Relaxed structures: P-31m Ta2N(0001) on 4H SiC(10-10)

4 cells of Ta2N(0001) on 3 of SiC(10-10), with [1-100] along [1-210]; the film is strained by +0.9% and −4.7% in the plane and +2.5% along its normal. The learned potential PET-MAD placed the film on the substrate, for up to three pairs of terminations. DFT then relaxed up to 6 Å on each side of the interface, with the rest of the substrate held and the rest of the film rigid, and the same atoms of each slab alone.

The interface (84 C, 36 N, 84 Si and 72 Ta atoms), relaxed in r2SCAN+rVV10:
276
Lattice="9.2219 0 0 0 10.0628 0 0 0 46.08" pbc="T T F"
C 1.535 0.694 6.629
C 4.609 0.694 6.629
C 7.683 0.694 6.629
Si 1.536 2.399 6.691
Si 4.61 2.399 6.691
Si 7.684 2.399 6.691
C 3.072 3.258 7.248
C 6.146 3.258 7.248
C 9.22 3.258 7.248
Si 3.072 9.985 7.238
Si 6.146 9.985 7.238
Si 9.22 9.985 7.238
Si 3.072 5.066 7.544
Si 6.146 5.066 7.544
Si 9.22 5.066 7.544
C 3.071 8.194 7.475
C 6.146 8.194 7.475
C 9.22 8.194 7.475
Si 1.535 7.62 8.21
Si 4.609 7.62 8.21
Si 7.683 7.62 8.21
C 1.536 5.689 8.282
C 4.61 5.689 8.282
C 7.684 5.689 8.282
C 3.073 0.627 9.156
C 6.147 0.627 9.156
C 9.221 0.627 9.156
Si 0 2.467 9.191
Si 3.074 2.467 9.191
Si 6.148 2.467 9.191
Si 1.536 0.002 10.026
Si 4.61 0.002 10.026
Si 7.684 0.002 10.026
C 1.536 3.169 10.014
C 4.61 3.169 10.014
C 7.684 3.169 10.014
Si 1.537 5.047 10.086
Si 4.611 5.047 10.086
Si 7.685 5.047 10.086
C 1.536 8.179 10.063
C 4.61 8.179 10.063
C 7.684 8.179 10.063
C -0.001 5.664 10.931
C 3.073 5.664 10.931
C 6.147 5.664 10.931
Si 0 7.579 10.925
Si 3.074 7.579 10.925
Si 6.148 7.579 10.925
C 1.537 0.625 11.82
C 4.611 0.625 11.82
C 7.685 0.625 11.82
Si 1.537 2.516 11.82
Si 4.611 2.516 11.82
Si 7.685 2.516 11.82
Si 0 0.001 12.708
Si 3.074 0.001 12.708
Si 6.148 0.001 12.708
C 0 3.147 12.708
C 3.074 3.147 12.708
C 6.148 3.147 12.708
Si 0 5.033 12.708
Si 3.074 5.033 12.708
Si 6.148 5.033 12.708
C 0 8.178 12.708
C 3.074 8.178 12.708
C 6.148 8.178 12.708
C 1.537 5.656 13.595
C 4.611 5.656 13.595
C 7.685 5.656 13.595
Si 1.537 7.548 13.595
Si 4.611 7.548 13.595
Si 7.685 7.548 13.595
C 0 0.625 14.483
C 3.074 0.625 14.483
C 6.148 0.625 14.483
Si 0 2.516 14.483
Si 3.074 2.516 14.483
Si 6.148 2.516 14.483
Si 1.537 0.001 15.37
Si 4.611 0.001 15.37
Si 7.685 0.001 15.37
C 1.537 3.147 15.37
C 4.611 3.147 15.37
C 7.685 3.147 15.37
Si 1.537 5.033 15.37
Si 4.611 5.033 15.37
Si 7.685 5.033 15.37
C 1.537 8.178 15.37
C 4.611 8.178 15.37
C 7.685 8.178 15.37
C 0 5.656 16.257
C 3.074 5.656 16.257
C 6.148 5.656 16.257
Si 0 7.548 16.257
Si 3.074 7.548 16.257
Si 6.148 7.548 16.257
C 1.537 0.625 17.145
C 4.611 0.625 17.145
C 7.685 0.625 17.145
Si 1.537 2.516 17.145
Si 4.611 2.516 17.145
Si 7.685 2.516 17.145
Si 0 0.001 18.032
Si 3.074 0.001 18.032
Si 6.148 0.001 18.032
C 0 3.147 18.032
C 3.074 3.147 18.032
C 6.148 3.147 18.032
Si 0 5.033 18.032
Si 3.074 5.033 18.032
Si 6.148 5.033 18.032
C 0 8.178 18.032
C 3.074 8.178 18.032
C 6.148 8.178 18.032
C 1.537 5.656 18.919
C 4.611 5.656 18.919
C 7.685 5.656 18.919
Si 1.537 7.548 18.919
Si 4.611 7.548 18.919
Si 7.685 7.548 18.919
C -0.001 0.621 19.844
C 3.074 0.622 19.833
C 6.149 0.621 19.844
Si 0 2.515 19.833
Si 3.074 2.514 19.83
Si 6.148 2.515 19.833
Si 1.541 0.015 20.747
Si 4.607 0.015 20.746
C 1.538 3.129 20.724
C 4.61 3.13 20.723
C 7.685 3.126 20.73
Si 1.539 5.011 20.658
Si 4.609 5.011 20.659
Si 7.685 5.01 20.663
C 1.543 8.194 20.697
C 4.605 8.194 20.697
C 7.685 8.192 20.687
Si 7.685 0.01 20.753
C 0.008 5.659 21.49
C 3.074 5.67 21.499
C 6.14 5.659 21.49
Si -0.001 7.535 21.525
Si 6.149 7.535 21.524
Si 3.074 7.545 21.557
C 1.548 0.633 22.564
C 4.6 0.633 22.564
C 7.685 0.631 22.608
Si 1.534 2.527 22.56
Si 4.615 2.527 22.559
Si 7.685 2.525 22.573
Si 0 4.978 23.225
Si 3.074 4.996 23.225
Si 6.148 4.978 23.225
C 6.149 8.183 23.295
C 9.22 8.183 23.296
C 0 3.153 23.4
C 3.074 3.165 23.376
C 6.148 3.153 23.4
C 3.074 8.164 23.377
Si 3.074 0.033 23.527
Si 0.034 10.06 23.493
Si 6.114 10.06 23.493
C 7.685 5.621 23.978
C 1.532 5.539 24.088
C 4.616 5.539 24.087
Si 1.492 7.4 24.06
Si 4.656 7.4 24.06
Si 7.685 7.458 24.073
Ta 3.074 3.353 25.574
Ta 7.685 0.898 25.713
Ta 0.039 3.295 25.661
Ta 6.109 3.296 25.661
Ta 3.074 8.489 25.79
Ta 1.54 0.963 25.954
Ta 4.608 0.964 25.954
Ta 6.176 8.521 25.985
Ta 9.194 8.521 25.984
Ta 7.684 5.841 26.079
Ta 1.476 6.07 26.218
Ta 4.673 6.07 26.218
N 7.685 2.505 27.024
N 3.074 4.934 27.087
N 3.074 10.04 27.16
N 7.685 7.558 27.284
Ta 6.156 1.571 28.275
Ta 9.214 1.571 28.275
Ta 1.526 4.056 28.314
Ta 4.623 4.055 28.313
Ta 1.548 9.098 28.341
Ta 4.6 9.098 28.341
Ta 7.685 4.079 28.36
Ta 3.074 1.563 28.468
Ta 3.074 6.545 28.528
Ta 6.17 6.653 28.479
Ta 9.2 6.653 28.479
Ta 7.685 9.193 28.48
N 1.479 2.417 29.637
N 4.669 2.417 29.637
N 0.031 4.908 29.644
N 6.117 4.908 29.644
N 1.509 7.47 29.709
N 4.639 7.469 29.71
N 0.063 9.999 29.655
N 6.085 9.999 29.655
Ta 1.536 0.758 30.949
Ta 7.685 0.758 30.878
Ta 6.153 3.25 30.93
Ta 9.217 3.25 30.931
Ta 3.074 3.278 30.86
Ta 7.685 5.756 30.898
Ta 3.074 8.293 30.918
Ta 4.612 0.758 30.951
Ta 1.521 5.766 30.962
Ta 4.628 5.766 30.963
Ta 6.15 8.319 30.966
Ta 9.22 8.319 30.968
N 7.685 2.373 32.163
N 3.074 4.888 32.163
N 7.685 7.404 32.163
N 3.074 9.92 32.163
Ta 3.071 1.537 33.432
Ta 6.153 1.535 33.388
Ta 9.216 1.531 33.391
Ta 4.606 4.047 33.391
Ta 1.542 4.05 33.388
Ta 7.682 4.053 33.432
Ta 3.071 6.569 33.432
Ta 6.153 6.566 33.388
Ta 9.216 6.563 33.391
Ta 1.542 9.082 33.388
Ta 4.606 9.078 33.391
Ta 7.682 9.084 33.432
N 1.509 2.364 34.688
N 4.635 2.362 34.688
N 0.024 4.878 34.688
N 6.12 4.88 34.688
N 1.509 7.395 34.688
N 4.635 7.394 34.688
N 0.024 9.91 34.688
N 6.12 9.911 34.688
Ta 7.682 0.675 35.924
Ta 3.071 3.191 35.924
Ta 7.682 5.706 35.924
Ta 3.071 8.222 35.924
Ta 1.539 0.676 35.977
Ta 4.607 0.678 35.976
Ta 6.15 3.192 35.977
Ta 9.218 3.193 35.976
Ta 1.539 5.708 35.977
Ta 4.607 5.709 35.976
Ta 6.15 8.223 35.977
Ta 9.218 8.225 35.976
N 7.687 2.353 37.161
N 3.076 4.869 37.161
N 7.687 7.385 37.161
N 3.076 9.9 37.161
Ta 0.021 1.458 38.416
Ta 6.13 1.459 38.415
Ta 1.519 3.975 38.415
Ta 4.632 3.974 38.416
Ta 0.021 6.49 38.416
Ta 6.13 6.49 38.415
Ta 1.519 9.006 38.415
Ta 4.632 9.005 38.416
Ta 3.073 1.501 38.505
Ta 7.684 4.017 38.505
Ta 3.073 6.533 38.505
Ta 7.684 9.048 38.505
N 1.528 2.267 39.435
N 4.623 2.262 39.431
N 0.012 4.778 39.431
N 6.139 4.782 39.435
N 1.528 7.298 39.435
N 4.623 7.294 39.431
N 0.012 9.809 39.431
N 6.139 9.814 39.435

The strained slab of P-31m Ta2N(0001) alone (36 N and 72 Ta atoms), relaxed in r2SCAN+rVV10:
108
Lattice="9.2219 0 0 0 10.0628 0 0 0 26.88" pbc="T T F"
Ta 7.681 0.843 6.675
Ta 3.071 3.358 6.675
Ta 7.682 5.873 6.675
Ta 3.071 8.389 6.675
Ta 1.489 0.957 6.857
Ta 4.652 0.957 6.856
Ta 0.042 3.473 6.857
Ta 6.1 3.473 6.858
Ta 1.489 5.989 6.857
Ta 4.653 5.989 6.857
Ta 0.042 8.505 6.858
Ta 6.1 8.505 6.858
N 7.682 2.467 7.962
N 3.071 4.983 7.962
N 7.682 7.498 7.962
N 3.071 10.014 7.962
Ta 6.165 1.558 9.189
Ta 9.199 1.557 9.19
Ta 1.554 4.074 9.189
Ta 4.588 4.073 9.189
Ta 6.165 6.589 9.19
Ta 9.199 6.588 9.19
Ta 1.554 9.105 9.189
Ta 4.588 9.104 9.189
Ta 3.071 1.553 9.281
Ta 7.681 4.068 9.281
Ta 3.071 6.584 9.281
Ta 7.681 9.1 9.282
N 1.49 2.404 10.486
N 4.652 2.403 10.486
N 0.041 4.918 10.487
N 6.101 4.919 10.486
N 1.49 7.435 10.486
N 4.652 7.434 10.487
N 0.041 9.95 10.487
N 6.101 9.951 10.486
Ta 7.682 0.72 11.717
Ta 3.071 3.236 11.717
Ta 7.682 5.751 11.717
Ta 3.071 8.267 11.717
Ta 1.533 0.726 11.774
Ta 4.609 0.725 11.776
Ta 6.144 3.241 11.774
Ta 9.22 3.241 11.776
Ta 1.533 5.757 11.774
Ta 4.609 5.756 11.776
Ta 6.144 8.272 11.774
Ta 9.22 8.272 11.776
N 7.682 2.351 12.988
N 3.071 4.867 12.988
N 7.682 7.382 12.988
N 3.071 9.898 12.988
Ta 6.149 1.513 14.213
Ta 9.213 1.51 14.216
Ta 1.538 4.028 14.213
Ta 4.602 4.025 14.216
Ta 6.149 6.544 14.213
Ta 9.213 6.541 14.216
Ta 1.538 9.06 14.213
Ta 4.602 9.057 14.216
Ta 3.068 1.515 14.257
Ta 7.679 4.031 14.257
Ta 3.068 6.547 14.257
Ta 7.679 9.062 14.257
N 1.506 2.342 15.514
N 4.632 2.341 15.514
N 0.021 4.856 15.514
N 6.117 4.858 15.514
N 1.506 7.374 15.514
N 4.632 7.372 15.514
N 0.021 9.888 15.514
N 6.117 9.889 15.514
Ta 7.679 0.653 16.75
Ta 3.068 3.169 16.75
Ta 7.679 5.684 16.75
Ta 3.068 8.2 16.75
Ta 1.536 0.655 16.802
Ta 4.604 0.656 16.802
Ta 6.146 3.17 16.802
Ta 9.215 3.171 16.802
Ta 1.536 5.686 16.802
Ta 4.604 5.687 16.802
Ta 6.146 8.202 16.802
Ta 9.215 8.203 16.802
N 7.683 2.331 17.986
N 3.072 4.847 17.986
N 7.683 7.363 17.986
N 3.072 9.879 17.986
Ta 0.017 1.437 19.241
Ta 6.127 1.437 19.24
Ta 1.516 3.953 19.24
Ta 4.628 3.952 19.241
Ta 0.017 6.468 19.241
Ta 6.127 6.469 19.24
Ta 1.516 8.984 19.24
Ta 4.628 8.984 19.241
Ta 3.07 1.479 19.33
Ta 7.681 3.995 19.33
Ta 3.07 6.511 19.33
Ta 7.681 9.027 19.33
N 1.525 2.245 20.26
N 4.62 2.241 20.256
N 0.009 4.756 20.256
N 6.136 4.76 20.26
N 1.525 7.276 20.26
N 4.62 7.272 20.256
N 0.009 9.788 20.256
N 6.136 9.792 20.26

The interface (84 C, 36 N, 84 Si and 72 Ta atoms), relaxed in r2SCAN+rVV10:
276
Lattice="9.2219 0 0 0 10.0628 0 0 0 48" pbc="T T F"
C 1.535 0.694 7.426
C 4.609 0.694 7.426
C 7.683 0.694 7.426
Si 1.536 2.399 7.487
Si 4.61 2.399 7.487
Si 7.684 2.399 7.487
C 3.072 3.258 8.044
C 6.146 3.258 8.044
C 9.22 3.258 8.044
Si 3.072 9.985 8.035
Si 6.146 9.985 8.035
Si 9.22 9.985 8.035
Si 3.072 5.066 8.341
Si 6.146 5.066 8.341
Si 9.22 5.066 8.341
C 3.071 8.194 8.272
C 6.146 8.194 8.272
C 9.22 8.194 8.272
Si 1.535 7.62 9.006
Si 4.609 7.62 9.006
Si 7.683 7.62 9.006
C 1.536 5.689 9.078
C 4.61 5.689 9.078
C 7.684 5.689 9.078
C 3.073 0.627 9.952
C 6.147 0.627 9.952
C 9.221 0.627 9.952
Si 0 2.467 9.987
Si 3.074 2.467 9.987
Si 6.148 2.467 9.987
Si 1.536 0.002 10.823
Si 4.61 0.002 10.823
Si 7.684 0.002 10.823
C 1.536 3.169 10.811
C 4.61 3.169 10.811
C 7.684 3.169 10.811
Si 1.537 5.047 10.883
Si 4.611 5.047 10.883
Si 7.685 5.047 10.883
C 1.536 8.179 10.86
C 4.61 8.179 10.86
C 7.684 8.179 10.86
C -0.001 5.664 11.728
C 3.073 5.664 11.728
C 6.147 5.664 11.728
Si 0 7.579 11.721
Si 3.074 7.579 11.721
Si 6.148 7.579 11.721
C 1.537 0.625 12.617
C 4.611 0.625 12.617
C 7.685 0.625 12.617
Si 1.537 2.516 12.617
Si 4.611 2.516 12.617
Si 7.685 2.516 12.617
Si 0 0.001 13.504
Si 3.074 0.001 13.504
Si 6.148 0.001 13.504
C 0 3.147 13.504
C 3.074 3.147 13.504
C 6.148 3.147 13.504
Si 0 5.033 13.504
Si 3.074 5.033 13.504
Si 6.148 5.033 13.504
C 0 8.178 13.504
C 3.074 8.178 13.504
C 6.148 8.178 13.504
C 1.537 5.656 14.392
C 4.611 5.656 14.392
C 7.685 5.656 14.392
Si 1.537 7.548 14.392
Si 4.611 7.548 14.392
Si 7.685 7.548 14.392
C 0 0.625 15.279
C 3.074 0.625 15.279
C 6.148 0.625 15.279
Si 0 2.516 15.279
Si 3.074 2.516 15.279
Si 6.148 2.516 15.279
Si 1.537 0.001 16.166
Si 4.611 0.001 16.166
Si 7.685 0.001 16.166
C 1.537 3.147 16.166
C 4.611 3.147 16.166
C 7.685 3.147 16.166
Si 1.537 5.033 16.166
Si 4.611 5.033 16.166
Si 7.685 5.033 16.166
C 1.537 8.178 16.166
C 4.611 8.178 16.166
C 7.685 8.178 16.166
C 0 5.656 17.054
C 3.074 5.656 17.054
C 6.148 5.656 17.054
Si 0 7.548 17.054
Si 3.074 7.548 17.054
Si 6.148 7.548 17.054
C 1.537 0.625 17.941
C 4.611 0.625 17.941
C 7.685 0.625 17.941
Si 1.537 2.516 17.941
Si 4.611 2.516 17.941
Si 7.685 2.516 17.941
Si 0 0.001 18.829
Si 3.074 0.001 18.829
Si 6.148 0.001 18.829
C 0 3.147 18.829
C 3.074 3.147 18.829
C 6.148 3.147 18.829
Si 0 5.033 18.829
Si 3.074 5.033 18.829
Si 6.148 5.033 18.829
C 0 8.178 18.829
C 3.074 8.178 18.829
C 6.148 8.178 18.829
C 1.537 5.656 19.716
C 4.611 5.656 19.716
C 7.685 5.656 19.716
Si 1.537 7.548 19.716
Si 4.611 7.548 19.716
Si 7.685 7.548 19.716
C 0.005 0.632 20.619
C 3.087 0.63 20.611
C 6.155 0.628 20.625
Si 3.056 2.52 20.622
Si 6.139 2.518 20.63
Si 9.218 2.523 20.642
Si 1.556 0.02 21.498
Si 4.621 0.015 21.523
Si 7.695 0.024 21.527
C 4.586 3.145 21.506
Si 1.531 5.019 21.492
Si 4.592 5.026 21.488
Si 7.672 5.018 21.477
C 1.548 8.189 21.466
C 4.617 8.19 21.464
C 7.708 8.2 21.453
C 1.529 3.142 21.558
C 7.667 3.138 21.552
C 6.138 5.67 22.338
C 9.204 5.663 22.334
Si 0.013 7.547 22.316
Si 3.076 7.549 22.323
Si 6.178 7.555 22.276
C 3.059 5.652 22.394
C 1.573 0.639 23.272
C 4.639 0.643 23.323
Si 4.54 2.519 23.297
C 7.714 0.643 23.359
Si 1.521 2.529 23.418
Si 7.69 2.529 23.39
C 6.179 8.177 24.006
Si 0.074 0.009 24.141
Si 9.147 5.007 24.083
Si 6.119 5.072 24.114
C 0.015 8.214 24.059
C 3.107 8.209 24.068
C 6.057 3.187 24.162
Si 3.059 4.967 24.179
Si 3.111 0.045 24.254
Si 6.171 0.009 24.277
C 3.061 3.123 24.309
C 9.199 3.182 24.28
Si 4.639 7.463 24.751
C 1.5 5.763 24.91
Si 7.705 7.544 24.902
Si 1.572 7.636 24.939
C 4.584 5.619 25.036
C 7.652 5.642 25.003
N 5.702 2.898 25.586
N 0.461 0.358 25.843
N 0.774 5.355 26.124
N 5.038 7.974 26.33
Ta 2.309 1.209 26.714
Ta 3.965 3.605 26.679
Ta 7.014 3.758 26.916
Ta 5.543 1.305 26.965
Ta 0.812 3.627 27.103
Ta 8.379 6.271 27.107
Ta 6.734 8.765 27.108
Ta 8.45 1.27 27.156
Ta 2.205 6.191 27.201
Ta 5.204 6.15 27.231
Ta 0.712 8.835 27.185
Ta 3.691 8.996 27.332
N 2.371 2.756 28.188
N 6.872 5.319 28.327
N 6.901 0.337 28.367
N 2.241 7.882 28.418
Ta 3.828 1.89 29.4
Ta 0.792 1.873 29.464
Ta 2.316 4.417 29.497
Ta 5.345 4.399 29.515
Ta 8.445 4.402 29.475
Ta 8.405 9.478 29.547
Ta 6.892 1.942 29.631
Ta 6.876 6.94 29.629
Ta 0.728 6.964 29.593
Ta 3.796 6.971 29.582
Ta 5.361 9.489 29.555
Ta 2.26 9.5 29.698
N 3.847 0.277 30.842
N 5.291 2.75 30.824
N 8.496 2.757 30.812
N 0.738 5.242 30.795
N 3.845 5.259 30.814
N 5.323 7.803 30.841
N 8.442 7.796 30.845
N 0.682 0.272 30.853
Ta 2.282 1.071 32.07
Ta 5.363 1.076 32.111
Ta 8.421 1.075 32.113
Ta 0.752 3.591 32.111
Ta 3.81 3.59 32.113
Ta 6.893 3.587 32.07
Ta 2.282 6.103 32.07
Ta 5.363 6.107 32.111
Ta 8.421 6.106 32.113
Ta 0.752 8.623 32.111
Ta 3.81 8.622 32.113
Ta 6.893 8.619 32.07
N 6.893 0.235 33.339
N 2.282 2.75 33.339
N 6.893 5.266 33.339
N 2.282 7.782 33.339
Ta 0.75 1.912 34.564
Ta 3.813 1.909 34.567
Ta 6.89 1.915 34.608
Ta 2.279 4.43 34.608
Ta 5.361 4.428 34.564
Ta 8.424 4.425 34.567
Ta 0.75 6.943 34.564
Ta 3.813 6.94 34.567
Ta 6.89 6.946 34.608
Ta 2.279 9.462 34.608
Ta 5.361 9.459 34.564
Ta 8.424 9.456 34.567
N 0.717 0.223 35.862
N 3.852 0.227 35.859
N 5.328 2.738 35.862
N 8.463 2.742 35.859
N 0.717 5.254 35.862
N 3.852 5.258 35.859
N 5.328 7.77 35.862
N 8.463 7.774 35.859
Ta 2.282 1.047 37.087
Ta 8.42 1.058 37.144
Ta 3.809 3.573 37.144
Ta 6.893 3.563 37.087
Ta 2.282 6.079 37.087
Ta 8.42 6.089 37.144
Ta 3.809 8.605 37.144
Ta 6.893 8.594 37.087
Ta 5.365 1.059 37.178
Ta 0.754 3.575 37.178
Ta 5.365 6.09 37.178
Ta 0.754 8.606 37.178
N 6.893 0.195 38.343
N 2.283 2.71 38.343
N 6.893 5.226 38.343
N 2.283 7.742 38.343
Ta 3.835 1.824 39.538
Ta 8.446 4.34 39.538
Ta 3.835 6.856 39.538
Ta 8.446 9.371 39.538
Ta 0.746 1.786 39.581
Ta 5.357 4.301 39.581
Ta 0.746 6.817 39.581
Ta 5.357 9.332 39.581
Ta 6.962 1.856 39.697
Ta 2.351 4.372 39.697
Ta 6.962 6.888 39.697
Ta 2.351 9.403 39.697
N 3.909 0.143 40.589
N 8.52 2.659 40.589
N 3.909 5.175 40.589
N 8.52 7.69 40.589

The strained slab of P-31m Ta2N(0001) alone (36 N and 72 Ta atoms), relaxed in r2SCAN+rVV10:
108
Lattice="9.2219 0 0 0 10.0628 0 0 0 28" pbc="T T F"
N 0.706 0.364 6.744
N 5.317 2.88 6.744
N 0.706 5.396 6.744
N 5.317 7.912 6.744
Ta 2.23 1.125 7.721
Ta 6.841 3.641 7.721
Ta 2.23 6.156 7.721
Ta 6.841 8.672 7.721
Ta 5.328 1.199 7.844
Ta 8.457 1.209 7.775
Ta 0.717 3.715 7.844
Ta 3.846 3.724 7.775
Ta 5.328 6.23 7.844
Ta 8.457 6.24 7.775
Ta 0.717 8.746 7.844
Ta 3.846 8.756 7.775
N 6.899 0.3 9.016
N 2.288 2.816 9.016
N 6.899 5.332 9.016
N 2.288 7.848 9.016
Ta 0.749 1.943 10.202
Ta 3.817 1.956 10.183
Ta 6.889 1.963 10.247
Ta 2.278 4.479 10.247
Ta 5.36 4.459 10.202
Ta 8.428 4.471 10.183
Ta 0.749 6.974 10.202
Ta 3.817 6.987 10.183
Ta 6.889 6.994 10.247
Ta 2.278 9.51 10.247
Ta 5.36 9.49 10.202
Ta 8.428 9.503 10.183
N 0.717 0.27 11.485
N 3.846 0.277 11.485
N 5.327 2.786 11.485
N 8.457 2.792 11.485
N 0.717 5.301 11.485
N 3.846 5.308 11.485
N 5.327 7.817 11.485
N 8.457 7.824 11.485
Ta 2.285 1.098 12.729
Ta 6.896 3.614 12.729
Ta 2.285 6.129 12.729
Ta 6.896 8.645 12.729
Ta 5.366 1.102 12.769
Ta 8.424 1.101 12.771
Ta 0.755 3.618 12.769
Ta 3.813 3.617 12.771
Ta 5.366 6.133 12.769
Ta 8.424 6.132 12.771
Ta 0.755 8.649 12.769
Ta 3.813 8.648 12.771
N 6.896 0.261 13.997
N 2.285 2.777 13.997
N 6.896 5.292 13.997
N 2.285 7.808 13.997
Ta 0.753 1.938 15.223
Ta 3.816 1.935 15.226
Ta 5.364 4.454 15.223
Ta 8.427 4.451 15.226
Ta 0.753 6.97 15.223
Ta 3.816 6.966 15.226
Ta 5.364 9.485 15.223
Ta 8.427 9.482 15.226
Ta 6.893 1.941 15.267
Ta 2.282 4.457 15.267
Ta 6.893 6.972 15.267
Ta 2.282 9.488 15.267
N 0.72 0.249 16.521
N 3.855 0.253 16.517
N 5.331 2.764 16.521
N 8.466 2.768 16.517
N 0.72 5.28 16.521
N 3.855 5.284 16.517
N 5.331 7.796 16.521
N 8.466 7.8 16.517
Ta 2.285 1.074 17.746
Ta 6.896 3.589 17.746
Ta 2.285 6.105 17.746
Ta 6.896 8.621 17.746
Ta 5.368 1.085 17.837
Ta 8.423 1.084 17.802
Ta 0.757 3.601 17.837
Ta 3.812 3.6 17.802
Ta 5.368 6.117 17.837
Ta 8.423 6.115 17.802
Ta 0.757 8.632 17.837
Ta 3.812 8.631 17.802
N 6.896 0.221 19.001
N 2.285 2.737 19.001
N 6.896 5.252 19.001
N 2.285 7.768 19.001
Ta 0.749 1.812 20.24
Ta 3.838 1.851 20.197
Ta 5.36 4.327 20.24
Ta 8.449 4.366 20.197
Ta 0.749 6.843 20.24
Ta 3.838 6.882 20.197
Ta 5.36 9.359 20.24
Ta 8.449 9.398 20.197
Ta 6.965 1.883 20.356
Ta 2.354 4.398 20.356
Ta 6.965 6.914 20.356
Ta 2.354 9.43 20.356
N 3.912 0.17 21.248
N 8.523 2.685 21.248
N 3.912 5.201 21.248
N 8.523 7.717 21.248
